Relaxed structures from a DFT study of N on O's site in amorphous In-Ga-Zn oxide (In:Ga:Zn = 10:1:1)

They can include metastable forms and reference structures, such as a clean host or a free molecule. Learned potentials proposed many of the starting structures, and made any amorphous part.

A periodic cell (Ga6In60NO104Zn6, charge -1), relaxed in HSE06:
177
Lattice="13.3438 0 0 0 13.3438 0 0 0 13.3438" pbc="T T T"
O 6.016 0.968 0.249
O 3.311 1.659 0.182
In 8.361 6.975 0.171
In 11.909 1.472 0.306
O 0.388 2.534 0.344
O 4.181 5.95 0.304
O 6.424 9.27 0.348
O 9.252 8.973 0.447
Ga 11.113 9.316 0.426
In 3.388 3.881 0.571
O 6.925 5.506 0.557
O 8.103 12.151 0.681
O 1.221 10.707 0.803
O 11.47 11.123 0.822
O 4.092 11.842 0.753
O 12.784 5.021 0.997
In 6.656 2.989 1.163
O 10.685 2.824 1.298
Ga 1.763 8.974 1.266
In 5.193 10.295 1.637
O 3.55 9.021 1.673
In 9.951 12.487 1.707
In 4.739 0.221 1.817
O 11.603 8.202 1.759
Zn 0.277 3.56 1.942
In 11.281 6.078 1.88
In 5.296 5.86 2.033
O 11.97 0.133 2.138
O 5.023 3.79 2.119
In 13.214 11.7 2.081
O 9.109 6.847 2.247
O 2.169 4.158 2.3
In 9.354 8.819 2.788
O 6.242 1.326 2.925
O 1.344 8.217 2.909
O 9.455 10.858 2.948
O 5.842 11.922 2.937
O 3.219 0.957 3.035
O 7.853 3.556 3.035
O 9.122 0.513 3.056
In 9.718 2.537 3.067
O 10.408 4.672 3.365
In 1.603 5.986 3.35
O 3.731 6.438 3.353
O 6.622 6.277 3.546
N 12.863 6.12 3.635
O 12.605 10.375 3.565
O 0.232 2.716 3.685
O 5.44 9.121 3.651
In 8.534 5.467 3.815
In 12.732 8.265 3.812
In 3.284 8.727 3.763
O 0.717 12.703 3.792
In 2.518 2.818 3.927
In 7.396 13.134 3.909
In 12.489 0.823 4.171
O 3.209 10.8 4.207
In 6.274 2.842 4.37
O 10.717 8.501 4.404
Zn 10.649 10.776 4.437
In 12.204 4.261 4.462
Ga 6.477 7.851 4.472
In 2.738 12.905 4.464
O 8.082 8.678 4.611
O 11.032 2.34 4.705
In 5.299 10.955 4.785
O 4.385 3.533 4.862
O 1.981 4.824 5.215
O 11.555 12.363 5.173
In 3.965 5.754 5.384
O 2.834 7.581 5.424
In 0.066 11.24 5.392
O 7.152 1.178 5.601
O 7.109 11.764 5.586
O 2.53 1.625 5.668
O 8.898 6.275 5.76
Ga 9.493 8.189 5.774
O 0.231 9.111 5.774
O 4.439 12.68 5.768
O 7.377 3.907 5.899
O 5.727 7.101 5.978
O 9.804 10.286 6.209
O 12.957 1.1 6.254
O 1.719 12.225 6.295
O 12.303 4.435 6.529
O 4.763 9.972 6.578
Zn 0.808 5.159 6.77
In 3.844 2.86 6.856
In 11.422 2.189 6.977
In 8.327 2.252 7.002
In 6.948 5.636 6.957
In 1.857 8.256 7.021
In 10.735 12.149 7.15
In 5.954 13.303 7.054
O 9.88 0.698 7.19
In 1.333 0.779 7.2
O 4.594 4.843 7.188
O 10.547 7.684 7.215
In 8.021 10.675 7.233
In 3.36 11.325 7.231
In 10.455 5.554 7.342
In 12.227 8.792 7.393
O 12.493 11.012 7.425
O 9.968 3.502 7.618
O 0.244 7.078 7.613
O 5.447 1.889 7.695
In 5.4 8.489 7.822
O 7.53 8.8 7.931
O 1.982 10.021 8.234
O 3.439 7.693 8.306
O 2.564 2 8.381
O 6.998 12.069 8.425
O 1.856 5.036 8.48
O 8.521 5.649 8.487
O 4.343 12.575 8.547
O 6.079 6.656 8.68
O 9.65 11.142 8.758
O 12.178 1.867 9.038
O 7.781 2.582 8.97
In 4.044 5.833 9.031
O 1.201 12.951 9.03
O 11.54 5.513 9.147
In 0.298 11.003 9.274
In 0.246 6.095 9.519
O 12.44 9.159 9.469
In 5.756 2.757 9.589
In 7.873 7.422 9.566
O 4.898 9.635 9.621
Ga 8.335 4.193 9.654
In 3.104 0.307 9.871
In 2.091 3.424 9.932
O 4.062 3.981 9.944
In 11.504 3.56 9.959
In 2.919 9.081 10.001
Zn 8.565 12.113 10.01
In 5.638 11.698 10.142
In 10.544 9.737 10.196
O 12.11 12.133 10.244
In 13.167 0.626 10.363
O 0.2 4.094 10.419
O 9.686 7.876 10.408
O 6.741 4.396 10.523
O 1.665 7.411 10.511
O 4.811 1.285 10.673
O 9.71 4.392 10.822
O 1.697 1.551 10.937
Zn 10.721 6.335 10.998
O 4.469 6.734 11.024
O 1.341 10.259 11.026
O 7.334 13.102 11.005
O 6.898 10.296 11.137
O 3.75 12.103 11.152
O 12.614 6.485 11.464
O 9.636 11.085 11.532
In 0.145 8.473 11.588
O 7.174 7.237 11.656
In 5.601 8.72 11.687
O 11.611 2.997 12.02
In 5.795 5.407 12.058
O 3.598 9.117 12.104
O 11.78 9.497 12.088
In 11.473 11.98 12.21
In 2.777 6.769 12.323
Ga 4.793 1.68 12.418
O 2.103 4.701 12.38
O 13.14 0.103 12.468
In 13.331 4.483 12.476
In 2.795 11.028 12.63
O 5.197 3.463 12.744
In 8.018 0.484 12.787
Zn 1.548 1.285 12.873
In 9.849 3.766 12.922
In 8.019 10.473 12.859
O 10.267 0.204 13.075
O 8.196 2.548 13.19
O 10.095 5.838 13.176
O 1.253 7.849 13.286
